Relaxed structures: I-42d CuInS2(101) on Pnnm RuAs2(010)

2 cells of CuInS2(101) on 4 of RuAs2(010), with [010] along [100]; the film is strained by −1.3% and −3.4% in the plane and +2.5% along its normal. The learned potential PET-MAD placed the film on the substrate, for up to three pairs of terminations. DFT then relaxed up to 6 Å on each side of the interface, with the rest of the substrate held and the rest of the film rigid, and the same atoms of each slab alone.

The interface (64 As, 20 Cu, 20 In, 32 Ru and 40 S atoms), relaxed in r2SCAN+rVV10:
176
Lattice="0 5.4274 0 -11.9666 0 0 0 0 64" pbc="T T F"
As -11.964 4.524 7.429
As -8.973 4.524 7.429
As -5.981 4.524 7.429
As -2.989 4.524 7.429
Ru -10.47 2.789 8.373
Ru -7.478 2.789 8.373
Ru -4.487 2.789 8.373
Ru -1.495 2.789 8.373
As -11.96 0.959 9.086
As -8.968 0.959 9.086
As -5.976 0.959 9.086
As -2.985 0.959 9.086
As -10.465 3.649 10.555
As -7.473 3.649 10.555
As -4.481 3.649 10.555
As -1.49 3.649 10.555
Ru -11.96 0.01 11.368
Ru -8.969 0.01 11.368
Ru -5.977 0.01 11.368
Ru -2.985 0.01 11.368
As -10.465 1.773 12.197
As -7.473 1.773 12.197
As -4.481 1.773 12.197
As -1.49 1.773 12.197
As -8.975 4.502 13.627
As -5.983 4.502 13.627
As -2.992 4.502 13.627
As 0 4.502 13.627
Ru -10.471 2.714 14.454
Ru -7.479 2.714 14.454
Ru -4.487 2.714 14.454
Ru -1.496 2.714 14.454
As -8.975 0.925 15.281
As -5.983 0.925 15.281
As -2.992 0.925 15.281
As 0 0.925 15.281
As -10.471 3.639 16.724
As -7.479 3.639 16.724
As -4.487 3.639 16.724
As -1.496 3.639 16.724
Ru -8.975 0 17.55
Ru -5.983 0 17.55
Ru -2.992 0 17.55
Ru 0 0 17.55
As -10.471 1.789 18.377
As -7.479 1.789 18.377
As -4.487 1.789 18.377
As -1.496 1.789 18.377
As -8.975 4.502 19.82
As -5.983 4.502 19.82
As -2.992 4.502 19.82
As 0 4.502 19.82
Ru -10.471 2.714 20.647
Ru -7.479 2.714 20.647
Ru -4.487 2.714 20.647
Ru -1.496 2.714 20.647
As -8.975 0.925 21.474
As -5.983 0.925 21.474
As -2.992 0.925 21.474
As 0 0.925 21.474
As -10.471 3.639 22.916
As -7.479 3.639 22.916
As -4.487 3.639 22.916
As -1.496 3.639 22.916
Ru -8.975 0 23.743
Ru -5.983 0 23.743
Ru -2.992 0 23.743
Ru 0 0 23.743
As -10.471 1.789 24.57
As -7.479 1.789 24.57
As -4.487 1.789 24.57
As -1.496 1.789 24.57
As -8.974 4.471 25.979
As -5.972 4.495 26.006
As -2.997 4.503 26.028
As -0.001 4.476 26.012
Ru -10.468 2.705 26.827
Ru -7.464 2.707 26.803
Ru -4.483 2.718 26.844
Ru -1.512 2.714 26.865
As -8.967 0.914 27.6
As -11.952 0.92 27.661
As -5.967 0.922 27.667
As -3.022 0.926 27.71
As -7.477 3.695 28.985
As -10.429 3.644 29.089
As -1.499 3.753 29.096
As -4.524 3.672 29.161
Ru -8.929 0.042 29.756
Ru -11.796 0.056 29.849
Ru -6.08 0.063 29.908
Ru -3.121 0.044 30.021
As -1.444 1.74 30.518
As -7.511 1.911 30.619
As -10.378 1.81 30.74
As -4.593 1.768 30.769
S -7.177 4.783 32.079
S -0.981 2.785 32.451
In -3.07 4.424 32.511
In -8.732 1.208 32.977
S -4.465 2.443 33.522
S -10.603 5.055 33.451
In -0.434 1.1 34.233
In -6.37 3.798 34.202
S -2.365 5.184 34.869
S -8.319 2.523 35.015
Cu -4.002 1.249 35.388
Cu -10.08 3.951 35.352
S -11.861 2.694 36.048
S -5.848 5.415 36.015
Cu -7.684 1.141 36.709
Cu -1.722 3.92 36.65
S -3.438 2.522 37.177
S -9.44 5.207 37.169
In -11.318 1.197 37.92
In -5.335 3.911 37.92
S -7.128 2.346 38.566
S -1.145 5.06 38.566
In -2.938 1.196 39.211
In -8.921 3.91 39.211
S -10.79 2.496 39.963
S -4.807 5.21 39.963
Cu -6.514 1.215 40.456
Cu -0.53 3.929 40.456
S -2.329 2.68 41.092
S -8.312 5.393 41.092
Cu -10.111 1.219 41.729
Cu -4.128 3.933 41.729
S -5.827 2.493 42.216
S -11.811 5.207 42.216
In -1.708 1.197 42.97
In -7.691 3.911 42.97
S -9.484 2.346 43.616
S -3.501 5.06 43.616
In -5.294 1.196 44.261
In -11.277 3.91 44.261
S -1.18 2.496 45.012
S -7.163 5.21 45.012
Cu -8.87 1.215 45.505
Cu -2.886 3.929 45.505
S -4.685 2.68 46.141
S -10.668 5.393 46.141
Cu -0.5 1.219 46.779
Cu -6.484 3.933 46.779
S -8.183 2.493 47.266
S -2.2 5.207 47.266
In -4.064 1.197 48.019
In -10.047 3.911 48.019
S -11.84 2.346 48.666
S -5.857 5.06 48.666
In -7.65 1.196 49.31
In -1.667 3.91 49.31
S -3.536 2.496 50.062
S -9.519 5.21 50.062
Cu -11.226 1.215 50.555
Cu -5.242 3.929 50.555
S -7.041 2.68 51.191
S -1.058 5.393 51.191
Cu -2.888 1.182 51.807
Cu -8.871 3.896 51.807
S -10.571 2.473 52.338
S -4.587 5.186 52.338
In -6.458 1.171 53.056
In -0.475 3.884 53.056
S -2.35 2.39 53.669
S -8.334 5.104 53.669
In -10.067 1.278 54.497
In -4.083 3.992 54.497
S -6.107 2.614 55.054
S -0.124 5.328 55.054
Cu -2.232 0.878 55.282
Cu -8.215 3.591 55.282
Cu -4.846 1.123 55.923
Cu -10.829 3.836 55.923
S -9.47 2.359 56.609
S -3.487 5.073 56.609

The strained slab of I-42d CuInS2(101) alone (20 Cu, 20 In and 40 S atoms), relaxed in r2SCAN+rVV10:
80
Lattice="0 5.4274 0 -11.9666 0 0 0 0 38.4" pbc="T T F"
S -0.931 2.46 6.949
S -6.914 5.174 6.949
In -8.633 0.783 8.204
S -4.671 2.194 8.209
In -2.65 3.497 8.204
S -10.654 4.908 8.209
In -0.349 1.118 8.89
In -6.332 3.832 8.89
S -8.305 2.569 9.806
S -2.321 5.283 9.806
Cu -4.122 1.24 10.197
Cu -10.105 3.953 10.197
S -11.856 2.613 10.842
S -5.872 5.326 10.842
Cu -7.679 1.146 11.473
Cu -1.696 3.86 11.473
S -3.439 2.468 11.996
S -9.422 5.182 11.996
In -11.323 1.14 12.742
In -5.339 3.854 12.742
S -7.133 2.289 13.389
S -1.149 5.003 13.389
In -2.942 1.139 14.033
In -8.925 3.853 14.033
S -10.795 2.439 14.785
S -4.811 5.153 14.785
Cu -6.518 1.158 15.278
Cu -0.534 3.871 15.278
S -2.333 2.623 15.914
S -8.317 5.336 15.914
Cu -10.115 1.162 16.551
Cu -4.132 3.875 16.551
S -5.832 2.436 17.039
S -11.815 5.15 17.039
In -1.712 1.14 17.792
In -7.695 3.854 17.792
S -9.489 2.289 18.438
S -3.505 5.003 18.438
In -5.298 1.139 19.083
In -11.281 3.853 19.083
S -1.184 2.439 19.834
S -7.168 5.153 19.834
Cu -8.874 1.158 20.328
Cu -2.89 3.871 20.328
S -4.689 2.623 20.964
S -10.673 5.336 20.964
Cu -0.505 1.162 21.601
Cu -6.488 3.875 21.601
S -8.188 2.436 22.088
S -2.204 5.15 22.088
In -4.068 1.14 22.842
In -10.052 3.854 22.842
S -11.845 2.289 23.488
S -5.861 5.003 23.488
In -7.654 1.139 24.133
In -1.671 3.853 24.133
S -3.54 2.439 24.884
S -9.524 5.153 24.884
Cu -11.23 1.158 25.377
Cu -5.247 3.871 25.377
S -7.045 2.623 26.013
S -1.062 5.336 26.013
Cu -2.892 1.125 26.63
Cu -8.876 3.839 26.63
S -10.575 2.416 27.161
S -4.592 5.129 27.161
In -6.463 1.113 27.879
In -0.479 3.827 27.879
S -2.354 2.333 28.491
S -8.338 5.046 28.491
In -10.071 1.221 29.319
In -4.088 3.935 29.319
S -6.112 2.557 29.876
S -0.128 5.271 29.876
Cu -2.236 0.82 30.104
Cu -8.219 3.534 30.104
Cu -4.85 1.065 30.746
Cu -10.833 3.779 30.746
S -9.474 2.302 31.432
S -3.491 5.016 31.432

The interface (64 As, 20 Cu, 20 In, 32 Ru and 40 S atoms), relaxed in r2SCAN+rVV10:
176
Lattice="0 5.4274 0 -11.9666 0 0 0 0 64" pbc="T T F"
As -11.964 4.524 7.404
As -8.973 4.524 7.404
As -5.981 4.524 7.404
As -2.989 4.524 7.404
Ru -10.47 2.789 8.348
Ru -7.478 2.789 8.348
Ru -4.487 2.789 8.348
Ru -1.495 2.789 8.348
As -11.96 0.959 9.061
As -8.968 0.959 9.061
As -5.976 0.959 9.061
As -2.985 0.959 9.061
As -10.465 3.649 10.53
As -7.473 3.649 10.53
As -4.481 3.649 10.53
As -1.49 3.649 10.53
Ru -11.96 0.01 11.343
Ru -8.969 0.01 11.343
Ru -5.977 0.01 11.343
Ru -2.985 0.01 11.343
As -10.465 1.773 12.172
As -7.473 1.773 12.172
As -4.481 1.773 12.172
As -1.49 1.773 12.172
As -8.975 4.502 13.602
As -5.983 4.502 13.602
As -2.992 4.502 13.602
As 0 4.502 13.602
Ru -10.471 2.714 14.429
Ru -7.479 2.714 14.429
Ru -4.487 2.714 14.429
Ru -1.496 2.714 14.429
As -8.975 0.925 15.256
As -5.983 0.925 15.256
As -2.992 0.925 15.256
As 0 0.925 15.256
As -10.471 3.639 16.699
As -7.479 3.639 16.699
As -4.487 3.639 16.699
As -1.496 3.639 16.699
Ru -8.975 0 17.526
Ru -5.983 0 17.526
Ru -2.992 0 17.526
Ru 0 0 17.526
As -10.471 1.789 18.352
As -7.479 1.789 18.352
As -4.487 1.789 18.352
As -1.496 1.789 18.352
As -8.975 4.502 19.795
As -5.983 4.502 19.795
As -2.992 4.502 19.795
As 0 4.502 19.795
Ru -10.471 2.714 20.622
Ru -7.479 2.714 20.622
Ru -4.487 2.714 20.622
Ru -1.496 2.714 20.622
As -8.975 0.925 21.449
As -5.983 0.925 21.449
As -2.992 0.925 21.449
As 0 0.925 21.449
As -10.471 3.639 22.891
As -7.479 3.639 22.891
As -4.487 3.639 22.891
As -1.496 3.639 22.891
Ru -8.975 0 23.718
Ru -5.983 0 23.718
Ru -2.992 0 23.718
Ru 0 0 23.718
As -10.471 1.789 24.545
As -7.479 1.789 24.545
As -4.487 1.789 24.545
As -1.496 1.789 24.545
As -11.965 4.464 25.958
As -8.982 4.456 25.965
As -5.976 4.48 25.982
As -2.996 4.499 25.985
Ru -10.475 2.686 26.813
Ru -7.462 2.7 26.832
Ru -4.484 2.718 26.83
Ru -1.513 2.715 26.788
As -8.989 0.896 27.585
As -5.948 0.921 27.64
As -0.021 0.901 27.582
As -2.992 0.926 27.654
As -1.513 3.667 29.014
As -7.449 3.766 29.029
As -10.492 3.618 29.083
As -4.463 3.697 29.109
Ru 0 0.003 29.734
Ru -9.041 0.018 29.77
Ru -5.95 0.068 29.862
Ru -2.936 0.09 29.913
As -7.557 1.759 30.459
As -1.387 1.839 30.62
As -10.548 1.655 30.787
As -4.423 1.867 30.809
S -2.703 4.756 32.294
Cu -6.073 1.277 32.399
Cu -1.259 3.178 32.516
S -8.099 2.227 32.776
Cu -4.235 3.123 32.882
Cu -10.071 1.218 33.134
S -5.72 4.908 33.728
S -11.921 2.213 33.953
In -1.971 0.718 34.224
In -7.751 3.839 34.583
S -3.61 2.426 35.037
S -9.699 5.251 34.996
In -5.412 0.931 35.742
In -11.466 3.709 35.843
S -1.445 5.055 36.443
S -7.34 2.29 36.496
Cu -9.087 0.879 36.954
Cu -3.105 3.578 36.96
S -10.899 2.112 37.617
S -4.916 4.826 37.617
Cu -0.732 0.859 38.254
Cu -6.715 3.573 38.254
S -2.431 2.299 38.742
S -8.415 5.012 38.742
In -4.295 0.881 39.495
In -10.278 3.595 39.495
S -6.088 2.446 40.141
S -0.105 5.159 40.141
In -7.881 0.882 40.786
In -1.898 3.595 40.786
S -9.751 2.296 41.537
S -3.767 5.009 41.537
Cu -11.457 0.863 42.031
Cu -5.474 3.577 42.031
S -1.289 2.112 42.667
S -7.272 4.826 42.667
Cu -3.088 0.859 43.304
Cu -9.071 3.573 43.304
S -4.787 2.299 43.791
S -10.771 5.012 43.791
In -6.651 0.881 44.544
In -0.668 3.595 44.544
S -8.444 2.446 45.191
S -2.461 5.159 45.191
In -10.237 0.882 45.835
In -4.254 3.595 45.835
S -0.14 2.296 46.587
S -6.123 5.009 46.587
Cu -1.846 0.863 47.08
Cu -7.83 3.577 47.08
S -3.645 2.112 47.716
S -9.628 4.826 47.716
Cu -5.444 0.859 48.353
Cu -11.427 3.573 48.353
S -7.143 2.299 48.841
S -1.16 5.012 48.841
In -9.007 0.881 49.594
In -3.024 3.595 49.594
S -10.8 2.446 50.24
S -4.817 5.159 50.24
In -0.626 0.882 50.885
In -6.61 3.595 50.885
S -2.528 2.266 51.621
S -8.512 4.98 51.621
Cu -4.276 0.893 52.155
Cu -10.26 3.607 52.155
S -6.091 2.119 52.782
S -0.108 4.833 52.782
Cu -7.835 0.751 53.439
Cu -1.851 3.465 53.439
S -9.627 2.159 53.806
S -3.644 4.873 53.806
In -11.599 0.911 54.728
In -5.616 3.624 54.728
In -3.326 1.251 55.386
S -1.297 2.532 55.433
In -9.31 3.965 55.386
S -7.281 5.246 55.433
S -5.047 2.26 56.656
S -11.03 4.974 56.656

The strained slab of I-42d CuInS2(101) alone (20 Cu, 20 In and 40 S atoms), relaxed in r2SCAN+rVV10:
80
Lattice="0 5.4274 0 -11.9666 0 0 0 0 38.4" pbc="T T F"
S -8.502 2.389 6.962
S -2.519 5.103 6.962
Cu -7.137 0.91 7.616
Cu -1.154 3.624 7.616
Cu -9.748 1.162 8.301
Cu -3.765 3.876 8.301
S -11.861 2.147 8.513
S -5.878 4.86 8.513
In -1.896 0.74 9.088
In -7.88 3.454 9.088
S -3.622 2.358 9.9
S -9.606 5.072 9.9
In -5.505 0.867 10.525
In -11.489 3.58 10.525
S -7.374 2.279 11.249
S -1.391 4.993 11.249
Cu -9.077 0.856 11.77
Cu -3.094 3.57 11.77
S -10.91 2.074 12.391
S -4.927 4.787 12.391
Cu -0.742 0.821 13.029
Cu -6.725 3.534 13.029
S -2.442 2.26 13.516
S -8.425 4.974 13.516
In -4.306 0.843 14.269
In -10.289 3.556 14.269
S -6.099 2.407 14.915
S -0.115 5.121 14.915
In -7.891 0.843 15.56
In -1.908 3.557 15.56
S -9.761 2.257 16.312
S -3.778 4.971 16.312
Cu -11.467 0.825 16.805
Cu -5.484 3.538 16.805
S -1.299 2.074 17.441
S -7.283 4.787 17.441
Cu -3.098 0.821 18.078
Cu -9.082 3.534 18.078
S -4.798 2.26 18.566
S -10.781 4.974 18.566
In -6.662 0.843 19.319
In -0.678 3.556 19.319
S -8.455 2.407 19.965
S -2.471 5.121 19.965
In -10.247 0.843 20.61
In -4.264 3.557 20.61
S -0.15 2.257 21.361
S -6.134 4.971 21.361
Cu -1.857 0.825 21.855
Cu -7.84 3.538 21.855
S -3.655 2.074 22.491
S -9.639 4.787 22.491
Cu -5.454 0.821 23.128
Cu -11.438 3.534 23.128
S -7.154 2.26 23.615
S -1.17 4.974 23.615
In -9.018 0.843 24.369
In -3.034 3.556 24.369
S -10.811 2.407 25.015
S -4.827 5.121 25.015
In -0.637 0.843 25.66
In -6.62 3.557 25.66
S -2.539 2.227 26.395
S -8.522 4.941 26.395
Cu -4.287 0.854 26.93
Cu -10.27 3.568 26.93
S -6.102 2.08 27.556
S -0.118 4.794 27.556
Cu -7.845 0.713 28.213
Cu -1.862 3.426 28.213
S -9.637 2.12 28.581
S -3.654 4.834 28.581
In -11.61 0.872 29.502
In -5.627 3.586 29.502
In -3.337 1.213 30.16
S -1.308 2.494 30.208
In -9.32 3.926 30.16
S -7.291 5.207 30.208
S -5.057 2.222 31.431
S -11.04 4.935 31.431
